Relaxed surfaces of TmRhO3 (Pnma)

Miller indices refer to the conventional cell with roughly a = 5.7 Å, b = 7.5 Å, c = 5.2 Å. A slab's termination, or an adsorbate's site, needn't be the most stable one. Unless it was free, the lattice is the bulk crystal's, which may come from another functional.

A (101) slab (36 O, 12 Rh and 12 Tm atoms), relaxed in r2SCAN+rVV10 with the first 23 atoms held:
60
Lattice="7.459 0 0 0 7.6747 0 0 0 26.5236" pbc="T T F"
O 1.865 6.63 11.24
O 4.207 4.957 11.467
O 6.982 4.957 11.467
O 5.594 2.311 11.675
Rh 0 3.04 12
Rh 3.73 3.04 12
Rh 0 6.878 12
Rh 3.73 6.878 12
O 1.865 3.77 12.324
O 0.477 1.124 12.532
O 3.252 1.124 12.532
O 5.594 7.125 12.759
Tm 5.594 5.018 13.449
Tm 5.594 1.406 13.699
O 0.477 6.149 13.851
O 3.252 6.149 13.851
O 4.207 3.371 13.965
O 6.982 3.371 13.965
Tm 1.865 0.439 14.117
Tm 1.865 4.502 14.367
O 1.865 2.394 15.057
O 4.207 0.721 15.283
O 6.982 0.721 15.283
O 4.104 1.489 7.764
O 7.085 1.489 7.764
O 5.594 6.764 7.926
Rh 0.095 3.315 8.24
Rh 3.634 3.315 8.24
Rh 0.02 7.303 8.279
Rh 3.709 7.303 8.279
O 1.865 0.189 8.601
O 5.594 3.624 8.755
O 0.302 5.315 8.814
O 3.428 5.315 8.814
Tm 5.594 1.559 9.551
Tm 5.594 5.522 9.76
O 0.536 2.727 10.073
O 3.194 2.727 10.073
Tm 1.865 4.715 10.236
O 4.181 7.644 10.186
O 7.008 7.644 10.186
Tm 1.865 1.048 10.563
O 5.594 5.787 15.475
Rh 3.741 6.494 15.805
Rh 7.447 6.494 15.805
Rh 3.734 2.633 15.864
Rh 7.455 2.633 15.864
O 1.865 7.175 16.112
O 0.424 4.553 16.432
O 3.306 4.553 16.432
O 5.594 2.989 16.645
Tm 5.594 0.871 17.28
Tm 5.594 5.075 17.431
O 0.319 1.976 17.793
O 3.411 1.976 17.793
O 4.202 6.823 17.77
O 6.987 6.823 17.77
Tm 1.865 3.681 17.887
Tm 1.865 7.367 18.177
O 1.865 5.456 18.942
